Relaxed structures from a DFT study of the reaction As2(g) → As2* (adsorption of a growth species) on clean Ge(001)-2×1

They can include metastable forms and reference structures, such as a clean host or a free molecule. Learned potentials proposed many of the starting structures, and made any amorphous part.

A slab (As2Ge112H32), relaxed in r2SCAN+rVV10 with the first 64 atoms held:
146
Lattice="16.001 0 0 0 16.001 0 0 0 25" pbc="T T F"
H 2 0.829 6
H 6 0.829 6
H 10.001 0.829 6
H 14.001 0.829 6
H 2 3.171 6
H 6 3.171 6
H 10.001 3.171 6
H 14.001 3.171 6
H 2 4.829 6
H 6 4.829 6
H 10.001 4.829 6
H 14.001 4.829 6
H 2 7.171 6
H 6 7.171 6
H 10.001 7.171 6
H 14.001 7.171 6
H 2 8.83 6
H 6 8.83 6
H 10.001 8.83 6
H 14.001 8.83 6
H 2 11.172 6
H 6 11.172 6
H 10.001 11.172 6
H 14.001 11.172 6
H 2 12.83 6
H 6 12.83 6
H 10.001 12.83 6
H 14.001 12.83 6
H 2 15.172 6
H 6 15.172 6
H 10.001 15.172 6
H 14.001 15.172 6
Ge 2 2 7
Ge 6 2 7
Ge 10.001 2 7
Ge 14.001 2 7
Ge 2 6 7
Ge 6 6 7
Ge 10.001 6 7
Ge 14.001 6 7
Ge 2 10.001 7
Ge 6 10.001 7
Ge 10.001 10.001 7
Ge 14.001 10.001 7
Ge 2 14.001 7
Ge 6 14.001 7
Ge 10.001 14.001 7
Ge 14.001 14.001 7
Ge 0 2 8.414
Ge 4 2 8.414
Ge 8.001 2 8.414
Ge 12.001 2 8.414
Ge 0 6 8.414
Ge 4 6 8.414
Ge 8.001 6 8.414
Ge 12.001 6 8.414
Ge 0 10.001 8.414
Ge 4 10.001 8.414
Ge 8.001 10.001 8.414
Ge 12.001 10.001 8.414
Ge 0 14.001 8.414
Ge 4 14.001 8.414
Ge 8.001 14.001 8.414
Ge 12.001 14.001 8.414
Ge 7.952 -0.001 9.832
Ge 12.013 0 9.825
Ge 15.943 -0.001 9.825
Ge 4.058 4.001 9.825
Ge 7.988 4 9.824
Ge 12.05 4.002 9.831
Ge 15.977 4.003 9.831
Ge 4.009 7.994 9.82
Ge 7.955 7.991 9.821
Ge 12.016 7.989 9.818
Ge 15.946 7.993 9.819
Ge 4.056 12.008 9.818
Ge 7.985 12.012 9.818
Ge 12.047 12.01 9.821
Ge 15.991 12.007 9.82
Ge 4.024 15.999 9.831
Ge 1.974 0.003 11.147
Ge 2.026 4 11.146
Ge 1.97 7.999 11.147
Ge 9.983 7.959 11.147
Ge 2.03 12.005 11.147
Ge 10.018 12.043 11.146
Ge 10.019 4.015 11.164
Ge 9.982 15.987 11.166
Ge 13.97 0.006 11.327
Ge 6.032 3.994 11.327
Ge 14.015 4.009 11.343
Ge 5.975 7.984 11.307
Ge 13.981 7.974 11.315
Ge 6.021 12.026 11.316
Ge 14.026 12.017 11.307
Ge 5.987 15.992 11.343
Ge 10 10.001 12.434
Ge 2 2.002 12.536
Ge 10.001 2.001 12.528
Ge 1.994 5.999 12.537
Ge 2 10.002 12.533
Ge 2.006 14.004 12.537
Ge 10.019 5.992 12.592
Ge 9.982 14.008 12.593
Ge 5.944 10 12.721
Ge 14.057 10.001 12.721
Ge 5.999 1.999 12.797
Ge 14.001 2 12.797
Ge 5.983 5.996 12.79
Ge 13.977 6 12.83
Ge 6.024 14.001 12.83
Ge 14.018 14.005 12.79
Ge 8.071 10.018 13.921
Ge 11.93 9.983 13.92
Ge 0.089 1.871 14.134
Ge 8.094 1.857 14.129
Ge 3.911 2.127 14.134
Ge 11.907 2.144 14.129
Ge 3.903 5.865 14.135
Ge 0.083 6.129 14.134
Ge 0.091 9.87 14.128
Ge 3.909 10.129 14.127
Ge 3.917 13.868 14.134
Ge 0.097 14.132 14.134
Ge 11.884 5.869 14.202
Ge 8.064 6 14.165
Ge 11.938 14 14.167
Ge 8.117 14.131 14.203
Ge 0.989 4.001 14.921
Ge 3.011 7.998 14.916
Ge 0.988 11.999 14.918
Ge 3.011 15.996 14.92
Ge 10.949 0.068 14.977
Ge 9.053 3.932 14.98
Ge 8.82 8.111 15.182
Ge 11.286 8.056 15.206
Ge 8.716 11.945 15.207
Ge 11.181 11.89 15.182
Ge 0.623 0.001 15.748
Ge 0.62 8 15.746
Ge 3.38 11.998 15.748
Ge 8.572 0.024 15.796
Ge 3.377 3.995 15.751
Ge 11.431 3.976 15.798
As 10.012 8.769 17.277
As 9.99 11.23 17.277

A slab (As2Ge112H32), relaxed in r2SCAN+rVV10 with the first 64 atoms held:
146
Lattice="16.001 0 0 0 16.001 0 0 0 25" pbc="T T F"
H 2 0.829 6
H 6 0.829 6
H 10.001 0.829 6
H 14.001 0.829 6
H 2 3.171 6
H 6 3.171 6
H 10.001 3.171 6
H 14.001 3.171 6
H 2 4.829 6
H 6 4.829 6
H 10.001 4.829 6
H 14.001 4.829 6
H 2 7.171 6
H 6 7.171 6
H 10.001 7.171 6
H 14.001 7.171 6
H 2 8.83 6
H 6 8.83 6
H 10.001 8.83 6
H 14.001 8.83 6
H 2 11.172 6
H 6 11.172 6
H 10.001 11.172 6
H 14.001 11.172 6
H 2 12.83 6
H 6 12.83 6
H 10.001 12.83 6
H 14.001 12.83 6
H 2 15.172 6
H 6 15.172 6
H 10.001 15.172 6
H 14.001 15.172 6
Ge 2 2 7
Ge 6 2 7
Ge 10.001 2 7
Ge 14.001 2 7
Ge 2 6 7
Ge 6 6 7
Ge 10.001 6 7
Ge 14.001 6 7
Ge 2 10.001 7
Ge 6 10.001 7
Ge 10.001 10.001 7
Ge 14.001 10.001 7
Ge 2 14.001 7
Ge 6 14.001 7
Ge 10.001 14.001 7
Ge 14.001 14.001 7
Ge 0 2 8.414
Ge 4 2 8.414
Ge 8.001 2 8.414
Ge 12.001 2 8.414
Ge 0 6 8.414
Ge 4 6 8.414
Ge 8.001 6 8.414
Ge 12.001 6 8.414
Ge 0 10.001 8.414
Ge 4 10.001 8.414
Ge 8.001 10.001 8.414
Ge 12.001 10.001 8.414
Ge 0 14.001 8.414
Ge 4 14.001 8.414
Ge 8.001 14.001 8.414
Ge 12.001 14.001 8.414
Ge 4.066 4.002 9.831
Ge 15.972 4.004 9.836
Ge 3.999 7.99 9.81
Ge 7.93 7.985 9.803
Ge 12.033 7.981 9.805
Ge 15.954 7.989 9.808
Ge 0.002 12.012 9.81
Ge 4.048 12.013 9.808
Ge 7.969 12.02 9.805
Ge 12.071 12.016 9.802
Ge 4.029 15.998 9.836
Ge 15.936 15.999 9.831
Ge 8.002 4.012 9.85
Ge 12.037 4.012 9.855
Ge 7.964 15.989 9.855
Ge 11.999 15.989 9.851
Ge 1.973 0.005 11.146
Ge 2.027 3.999 11.145
Ge 9.975 7.92 11.082
Ge 1.968 7.999 11.146
Ge 2.032 12.005 11.146
Ge 10.026 12.082 11.082
Ge 10.022 4.048 11.243
Ge 9.979 15.954 11.244
Ge 13.963 0.001 11.348
Ge 6.038 3.999 11.348
Ge 5.955 7.97 11.29
Ge 13.998 7.961 11.296
Ge 6.003 12.04 11.297
Ge 14.046 12.031 11.288
Ge 14.009 4.012 11.36
Ge 5.992 15.988 11.36
Ge 10 10.001 12.235
Ge 2 2.002 12.539
Ge 1.995 5.998 12.534
Ge 2 10.002 12.533
Ge 2.005 14.005 12.533
Ge 10.001 2.001 12.571
Ge 10.01 6.078 12.69
Ge 5.922 10.001 12.658
Ge 14.079 10 12.656
Ge 9.992 13.923 12.691
Ge 6.005 1.998 12.813
Ge 13.995 2.002 12.813
Ge 5.992 6.009 12.812
Ge 13.974 6.011 12.845
Ge 6.027 13.989 12.845
Ge 14.008 13.991 12.811
Ge 8.097 10.017 13.715
Ge 11.905 9.985 13.714
Ge 0.089 1.871 14.139
Ge 3.91 2.127 14.138
Ge 3.901 5.868 14.132
Ge 0.089 6.131 14.132
Ge 0.079 9.871 14.118
Ge 3.92 10.127 14.119
Ge 3.911 13.868 14.131
Ge 0.1 14.13 14.13
Ge 8.094 1.866 14.163
Ge 11.907 2.133 14.163
Ge 11.916 5.989 14.289
Ge 8.027 6.118 14.267
Ge 11.976 13.882 14.268
Ge 8.086 14.01 14.289
Ge 0.988 4.002 14.925
Ge 3.012 8.003 14.911
Ge 0.985 11.995 14.913
Ge 3.011 15.996 14.923
Ge 10.977 0.009 14.979
Ge 9.024 3.989 14.98
Ge 11.286 8.239 15.283
Ge 8.794 8.305 15.287
Ge 11.208 11.694 15.288
Ge 8.717 11.762 15.286
Ge 0.621 8.005 15.739
Ge 3.379 11.994 15.739
Ge 0.623 15.998 15.748
Ge 3.377 4 15.751
Ge 11.392 4.01 15.779
Ge 8.609 15.989 15.776
As 8.77 10.012 17.208
As 11.238 9.987 17.207

A slab (As2Ge112H32), relaxed in r2SCAN+rVV10 with the first 64 atoms held:
146
Lattice="16.001 0 0 0 16.001 0 0 0 25" pbc="T T F"
H 2 0.829 6
H 6 0.829 6
H 10.001 0.829 6
H 14.001 0.829 6
H 2 3.171 6
H 6 3.171 6
H 10.001 3.171 6
H 14.001 3.171 6
H 2 4.829 6
H 6 4.829 6
H 10.001 4.829 6
H 14.001 4.829 6
H 2 7.171 6
H 6 7.171 6
H 10.001 7.171 6
H 14.001 7.171 6
H 2 8.83 6
H 6 8.83 6
H 10.001 8.83 6
H 14.001 8.83 6
H 2 11.172 6
H 6 11.172 6
H 10.001 11.172 6
H 14.001 11.172 6
H 2 12.83 6
H 6 12.83 6
H 10.001 12.83 6
H 14.001 12.83 6
H 2 15.172 6
H 6 15.172 6
H 10.001 15.172 6
H 14.001 15.172 6
Ge 2 2 7
Ge 6 2 7
Ge 10.001 2 7
Ge 14.001 2 7
Ge 2 6 7
Ge 6 6 7
Ge 10.001 6 7
Ge 14.001 6 7
Ge 2 10.001 7
Ge 6 10.001 7
Ge 10.001 10.001 7
Ge 14.001 10.001 7
Ge 2 14.001 7
Ge 6 14.001 7
Ge 10.001 14.001 7
Ge 14.001 14.001 7
Ge 0 2 8.414
Ge 4 2 8.414
Ge 8.001 2 8.414
Ge 12.001 2 8.414
Ge 0 6 8.414
Ge 4 6 8.414
Ge 8.001 6 8.414
Ge 12.001 6 8.414
Ge 0 10.001 8.414
Ge 4 10.001 8.414
Ge 8.001 10.001 8.414
Ge 12.001 10.001 8.414
Ge 0 14.001 8.414
Ge 4 14.001 8.414
Ge 8.001 14.001 8.414
Ge 12.001 14.001 8.414
Ge 4.017 0.003 9.833
Ge 7.94 0.001 9.833
Ge 11.998 0.001 9.836
Ge 15.931 0.001 9.826
Ge 4.059 3.993 9.815
Ge 7.992 4 9.827
Ge 12.072 3.993 9.816
Ge 15.992 3.999 9.824
Ge 4.011 8.004 9.819
Ge 7.945 8.002 9.818
Ge 12.037 8.011 9.806
Ge 15.944 8.001 9.822
Ge 4.057 12.001 9.823
Ge 7.981 11.997 9.827
Ge 12.052 11.996 9.832
Ge 15.982 12.002 9.824
Ge 1.963 0.003 11.144
Ge 2.036 4 11.145
Ge 10.051 3.962 11.135
Ge 1.971 7.999 11.147
Ge 9.999 8.009 11.107
Ge 2.026 12.004 11.144
Ge 9.958 0.021 11.181
Ge 10.017 11.995 11.165
Ge 5.977 0.017 11.347
Ge 13.961 0.007 11.333
Ge 6.018 3.975 11.313
Ge 14.036 3.99 11.323
Ge 5.971 8.005 11.312
Ge 13.978 7.999 11.327
Ge 6.023 12.01 11.33
Ge 14.023 12.007 11.332
Ge 10.054 6.007 12.44
Ge 1.991 2.002 12.538
Ge 2.01 5.999 12.54
Ge 1.99 10.003 12.53
Ge 9.971 9.968 12.548
Ge 1.993 14.003 12.535
Ge 9.946 2.011 12.594
Ge 9.995 13.995 12.551
Ge 5.966 5.99 12.729
Ge 6.023 2.011 12.834
Ge 13.972 2.003 12.802
Ge 14.012 5.992 12.776
Ge 5.964 10.002 12.781
Ge 14.003 10.003 12.787
Ge 5.99 14.008 12.796
Ge 13.99 14.007 12.794
Ge 8.122 5.958 13.88
Ge 0.071 1.869 14.127
Ge 3.91 2.135 14.127
Ge 11.922 5.805 14.093
Ge 3.927 5.864 14.138
Ge 0.091 6.119 14.121
Ge 0.084 9.869 14.131
Ge 8.037 9.96 14.142
Ge 3.893 10.132 14.131
Ge 11.905 10.153 14.121
Ge 3.903 13.878 14.131
Ge 11.904 13.898 14.143
Ge 0.077 14.132 14.129
Ge 8.07 14.173 14.144
Ge 8.096 1.982 14.22
Ge 11.887 2.165 14.154
Ge 3.005 0.009 14.916
Ge 10.991 0.033 14.916
Ge 0.985 3.991 14.92
Ge 3.015 7.992 14.914
Ge 11.161 7.966 14.885
Ge 0.978 12.003 14.915
Ge 8.995 12.065 14.958
Ge 8.787 4.115 15.323
Ge 8.681 7.855 15.296
Ge 0.614 0.002 15.741
Ge 0.621 7.99 15.738
Ge 3.369 12.006 15.746
Ge 8.617 0.038 15.752
Ge 3.38 3.996 15.752
Ge 11.359 4.029 15.792
Ge 11.391 12.014 15.753
As 7.884 4.881 17.49
As 7.96 7.127 17.547

A slab (As2Ge112H32), relaxed in r2SCAN+rVV10 with the first 64 atoms held:
146
Lattice="16.001 0 0 0 16.001 0 0 0 25" pbc="T T F"
H 2 0.829 6
H 6 0.829 6
H 10.001 0.829 6
H 14.001 0.829 6
H 2 3.171 6
H 6 3.171 6
H 10.001 3.171 6
H 14.001 3.171 6
H 2 4.829 6
H 6 4.829 6
H 10.001 4.829 6
H 14.001 4.829 6
H 2 7.171 6
H 6 7.171 6
H 10.001 7.171 6
H 14.001 7.171 6
H 2 8.83 6
H 6 8.83 6
H 10.001 8.83 6
H 14.001 8.83 6
H 2 11.172 6
H 6 11.172 6
H 10.001 11.172 6
H 14.001 11.172 6
H 2 12.83 6
H 6 12.83 6
H 10.001 12.83 6
H 14.001 12.83 6
H 2 15.172 6
H 6 15.172 6
H 10.001 15.172 6
H 14.001 15.172 6
Ge 2 2 7
Ge 6 2 7
Ge 10.001 2 7
Ge 14.001 2 7
Ge 2 6 7
Ge 6 6 7
Ge 10.001 6 7
Ge 14.001 6 7
Ge 2 10.001 7
Ge 6 10.001 7
Ge 10.001 10.001 7
Ge 14.001 10.001 7
Ge 2 14.001 7
Ge 6 14.001 7
Ge 10.001 14.001 7
Ge 14.001 14.001 7
Ge 0 2 8.414
Ge 4 2 8.414
Ge 8.001 2 8.414
Ge 12.001 2 8.414
Ge 0 6 8.414
Ge 4 6 8.414
Ge 8.001 6 8.414
Ge 12.001 6 8.414
Ge 0 10.001 8.414
Ge 4 10.001 8.414
Ge 8.001 10.001 8.414
Ge 12.001 10.001 8.414
Ge 0 14.001 8.414
Ge 4 14.001 8.414
Ge 8.001 14.001 8.414
Ge 12.001 14.001 8.414
Ge 4.07 0.001 9.825
Ge 8.003 0.001 9.836
Ge 12.061 0.001 9.833
Ge 15.984 0.003 9.833
Ge 4.008 3.998 9.824
Ge 7.929 3.993 9.816
Ge 12.009 4 9.828
Ge 15.942 3.994 9.815
Ge 4.057 8.001 9.822
Ge 7.965 8.012 9.807
Ge 12.056 8.001 9.819
Ge 15.991 8.005 9.819
Ge 4.019 12.001 9.824
Ge 7.949 11.997 9.831
Ge 12.021 11.996 9.827
Ge 15.944 12.001 9.823
Ge 2.037 0.003 11.144
Ge 1.964 3.999 11.145
Ge 9.951 3.963 11.136
Ge 2.029 7.999 11.147
Ge 10.002 8.011 11.108
Ge 1.974 12.003 11.144
Ge 10.043 0.022 11.18
Ge 9.984 11.994 11.164
Ge 6.04 0.005 11.333
Ge 14.024 0.017 11.347
Ge 5.965 3.989 11.322
Ge 13.983 3.976 11.313
Ge 6.023 7.998 11.326
Ge 14.031 8.005 11.313
Ge 5.978 12.007 11.33
Ge 13.978 12.01 11.332
Ge 9.946 6.008 12.441
Ge 2.009 2.001 12.54
Ge 1.989 5.999 12.537
Ge 2.01 10.002 12.532
Ge 2.008 14.002 12.532
Ge 10.006 13.995 12.548
Ge 10.055 2.012 12.596
Ge 10.03 9.97 12.55
Ge 14.035 5.991 12.733
Ge 6.03 2.002 12.8
Ge 13.978 2.011 12.833
Ge 5.989 5.991 12.775
Ge 5.999 10.003 12.783
Ge 14.036 10.001 12.782
Ge 6.011 14.006 12.795
Ge 14.011 14.008 12.798
Ge 11.878 5.96 13.882
Ge 3.932 1.871 14.128
Ge 0.089 2.134 14.128
Ge 8.077 5.801 14.093
Ge 0.077 5.864 14.139
Ge 3.909 6.12 14.118
Ge 3.919 9.871 14.13
Ge 11.964 9.96 14.146
Ge 0.107 10.13 14.134
Ge 8.094 10.152 14.12
Ge 0.099 13.876 14.13
Ge 8.098 13.895 14.141
Ge 3.922 14.133 14.128
Ge 11.929 14.173 14.143
Ge 11.905 1.983 14.221
Ge 8.114 2.161 14.154
Ge 0.996 0.009 14.916
Ge 9.011 0.03 14.915
Ge 3.016 3.992 14.92
Ge 0.991 7.991 14.917
Ge 8.831 7.964 14.887
Ge 3.023 12.004 14.915
Ge 11.005 12.066 14.957
Ge 11.213 4.117 15.323
Ge 11.313 7.856 15.297
Ge 3.386 0.003 15.741
Ge 3.389 7.991 15.737
Ge 0.632 12.005 15.746
Ge 11.384 0.038 15.753
Ge 0.621 3.994 15.752
Ge 8.642 4.024 15.791
Ge 8.608 12.012 15.753
As 12.095 4.884 17.498
As 12.026 7.13 17.552

A slab (As2Ge112H32), relaxed in r2SCAN+rVV10 with the first 64 atoms held:
146
Lattice="16.001 0 0 0 16.001 0 0 0 25" pbc="T T F"
H 2 0.829 6
H 6 0.829 6
H 10.001 0.829 6
H 14.001 0.829 6
H 2 3.171 6
H 6 3.171 6
H 10.001 3.171 6
H 14.001 3.171 6
H 2 4.829 6
H 6 4.829 6
H 10.001 4.829 6
H 14.001 4.829 6
H 2 7.171 6
H 6 7.171 6
H 10.001 7.171 6
H 14.001 7.171 6
H 2 8.83 6
H 6 8.83 6
H 10.001 8.83 6
H 14.001 8.83 6
H 2 11.172 6
H 6 11.172 6
H 10.001 11.172 6
H 14.001 11.172 6
H 2 12.83 6
H 6 12.83 6
H 10.001 12.83 6
H 14.001 12.83 6
H 2 15.172 6
H 6 15.172 6
H 10.001 15.172 6
H 14.001 15.172 6
Ge 2 2 7
Ge 6 2 7
Ge 10.001 2 7
Ge 14.001 2 7
Ge 2 6 7
Ge 6 6 7
Ge 10.001 6 7
Ge 14.001 6 7
Ge 2 10.001 7
Ge 6 10.001 7
Ge 10.001 10.001 7
Ge 14.001 10.001 7
Ge 2 14.001 7
Ge 6 14.001 7
Ge 10.001 14.001 7
Ge 14.001 14.001 7
Ge 0 2 8.414
Ge 4 2 8.414
Ge 8.001 2 8.414
Ge 12.001 2 8.414
Ge 0 6 8.414
Ge 4 6 8.414
Ge 8.001 6 8.414
Ge 12.001 6 8.414
Ge 0 10.001 8.414
Ge 4 10.001 8.414
Ge 8.001 10.001 8.414
Ge 12.001 10.001 8.414
Ge 0 14.001 8.414
Ge 4 14.001 8.414
Ge 8.001 14.001 8.414
Ge 12.001 14.001 8.414
Ge 4.015 0 9.827
Ge 7.94 0 9.826
Ge 12.012 0 9.825
Ge 15.937 0 9.824
Ge 4.057 3.998 9.819
Ge 7.989 3.999 9.822
Ge 12.057 3.999 9.826
Ge 15.986 3.999 9.822
Ge 4.013 8 9.824
Ge 7.953 8.001 9.825
Ge 12.016 8 9.827
Ge 15.936 8.001 9.824
Ge 4.057 12.003 9.819
Ge 7.989 12.003 9.823
Ge 12.057 12.001 9.826
Ge 15.986 12.003 9.822
Ge 1.968 0.001 11.144
Ge 2.03 4.001 11.143
Ge 1.968 8.001 11.144
Ge 2.03 12.003 11.143
Ge 9.969 0 11.152
Ge 10.025 4.007 11.153
Ge 9.978 8.001 11.16
Ge 10.025 11.996 11.155
Ge 5.974 -0.001 11.333
Ge 13.97 0 11.331
Ge 6.026 3.987 11.316
Ge 14.031 3.998 11.324
Ge 5.979 8 11.317
Ge 13.973 8 11.334
Ge 6.026 12.012 11.315
Ge 14.031 12.002 11.324
Ge 1.999 2.002 12.532
Ge 10.005 2.003 12.537
Ge 2 6 12.533
Ge 10.039 5.999 12.543
Ge 2.001 10.002 12.53
Ge 10.039 10.003 12.542
Ge 1.999 14.002 12.535
Ge 10.004 14 12.541
Ge 6.002 2 12.796
Ge 14.001 2.001 12.79
Ge 5.976 5.99 12.762
Ge 14.002 5.989 12.787
Ge 5.976 10.009 12.763
Ge 14.003 10.011 12.788
Ge 6.002 13.999 12.794
Ge 14.001 14 12.789
Ge 0.087 1.87 14.128
Ge 8.092 1.854 14.135
Ge 3.911 2.128 14.127
Ge 11.917 2.129 14.134
Ge 3.91 5.866 14.129
Ge 11.923 5.89 14.121
Ge 8.069 6.007 14.08
Ge 0.086 6.126 14.123
Ge 0.088 9.871 14.122
Ge 8.069 9.991 14.079
Ge 3.908 10.132 14.127
Ge 11.922 10.112 14.12
Ge 3.913 13.87 14.13
Ge 11.919 13.872 14.136
Ge 0.086 14.127 14.129
Ge 8.091 14.144 14.137
Ge 11.011 0 14.917
Ge 9.043 3.947 14.939
Ge 0.988 3.999 14.915
Ge 3.013 7.998 14.912
Ge 0.986 11.998 14.915
Ge 9.043 12.05 14.939
Ge 3.012 15.999 14.915
Ge 11.341 8.001 15.243
Ge 8.865 7.999 15.296
Ge 3.379 3.996 15.744
Ge 11.425 4.017 15.74
Ge 0.622 7.998 15.736
Ge 3.378 12.001 15.744
Ge 11.425 11.983 15.739
Ge 0.622 15.999 15.739
Ge 8.623 -0.001 15.754
As 11.187 8.007 17.718
As 8.931 8.005 17.751

A slab (As2Ge112H32), relaxed in r2SCAN+rVV10 with the first 64 atoms held:
146
Lattice="16.001 0 0 0 16.001 0 0 0 25" pbc="T T F"
H 2 0.829 6
H 6 0.829 6
H 10.001 0.829 6
H 14.001 0.829 6
H 2 3.171 6
H 6 3.171 6
H 10.001 3.171 6
H 14.001 3.171 6
H 2 4.829 6
H 6 4.829 6
H 10.001 4.829 6
H 14.001 4.829 6
H 2 7.171 6
H 6 7.171 6
H 10.001 7.171 6
H 14.001 7.171 6
H 2 8.83 6
H 6 8.83 6
H 10.001 8.83 6
H 14.001 8.83 6
H 2 11.172 6
H 6 11.172 6
H 10.001 11.172 6
H 14.001 11.172 6
H 2 12.83 6
H 6 12.83 6
H 10.001 12.83 6
H 14.001 12.83 6
H 2 15.172 6
H 6 15.172 6
H 10.001 15.172 6
H 14.001 15.172 6
Ge 2 2 7
Ge 6 2 7
Ge 10.001 2 7
Ge 14.001 2 7
Ge 2 6 7
Ge 6 6 7
Ge 10.001 6 7
Ge 14.001 6 7
Ge 2 10.001 7
Ge 6 10.001 7
Ge 10.001 10.001 7
Ge 14.001 10.001 7
Ge 2 14.001 7
Ge 6 14.001 7
Ge 10.001 14.001 7
Ge 14.001 14.001 7
Ge 0 2 8.414
Ge 4 2 8.414
Ge 8.001 2 8.414
Ge 12.001 2 8.414
Ge 0 6 8.414
Ge 4 6 8.414
Ge 8.001 6 8.414
Ge 12.001 6 8.414
Ge 0 10.001 8.414
Ge 4 10.001 8.414
Ge 8.001 10.001 8.414
Ge 12.001 10.001 8.414
Ge 0 14.001 8.414
Ge 4 14.001 8.414
Ge 8.001 14.001 8.414
Ge 12.001 14.001 8.414
Ge 4.065 0 9.824
Ge 7.989 0 9.826
Ge 12.061 0 9.826
Ge 15.987 0 9.827
Ge 4.015 3.998 9.822
Ge 7.944 4 9.826
Ge 12.012 3.998 9.823
Ge 15.944 3.998 9.819
Ge 4.065 8 9.824
Ge 7.986 8.001 9.826
Ge 12.047 8 9.825
Ge 15.988 8.001 9.824
Ge 4.015 12.002 9.822
Ge 7.944 12.002 9.826
Ge 12.012 12.002 9.823
Ge 15.944 12.004 9.819
Ge 2.033 0.001 11.144
Ge 1.971 4 11.143
Ge 2.032 8.002 11.144
Ge 1.971 12.002 11.143
Ge 10.032 -0.001 11.153
Ge 9.976 4.005 11.155
Ge 10.023 8 11.16
Ge 9.976 11.992 11.154
Ge 6.031 0 11.331
Ge 14.028 0.001 11.333
Ge 5.971 3.999 11.324
Ge 13.976 3.989 11.316
Ge 6.028 8.001 11.334
Ge 14.022 8.001 11.317
Ge 5.971 12.003 11.324
Ge 13.975 12.013 11.316
Ge 2 2.001 12.533
Ge 9.998 2.001 12.542
Ge 2 6 12.531
Ge 9.963 5.998 12.541
Ge 2 10.002 12.532
Ge 9.963 10.001 12.544
Ge 2.001 14.001 12.532
Ge 9.998 13.996 12.538
Ge 5.999 2.001 12.789
Ge 14 2.001 12.794
Ge 5.999 5.99 12.787
Ge 14.026 5.992 12.763
Ge 6 10.012 12.787
Ge 14.025 10.01 12.762
Ge 6 14 12.79
Ge 14 14.001 12.796
Ge 3.913 1.874 14.127
Ge 11.912 1.858 14.138
Ge 0.088 2.127 14.128
Ge 8.082 2.13 14.136
Ge 0.092 5.865 14.128
Ge 8.08 5.891 14.119
Ge 11.932 6.012 14.079
Ge 3.913 6.13 14.121
Ge 3.914 9.875 14.121
Ge 11.933 9.996 14.081
Ge 0.091 10.131 14.127
Ge 8.079 10.112 14.121
Ge 0.089 13.869 14.129
Ge 8.086 13.872 14.133
Ge 3.913 14.13 14.128
Ge 11.911 14.149 14.136
Ge 8.988 0.002 14.918
Ge 3.013 4.003 14.915
Ge 10.959 3.952 14.938
Ge 0.986 7.998 14.912
Ge 3.013 12.001 14.915
Ge 10.96 12.055 14.939
Ge 0.989 15.998 14.914
Ge 8.663 8.001 15.243
Ge 11.139 8.004 15.297
Ge 3.378 0.002 15.74
Ge 0.622 3.996 15.744
Ge 8.578 4.019 15.738
Ge 3.378 8.003 15.733
Ge 0.621 12.001 15.744
Ge 8.577 11.985 15.74
Ge 11.379 0.003 15.754
As 8.818 7.992 17.718
As 11.074 7.995 17.752
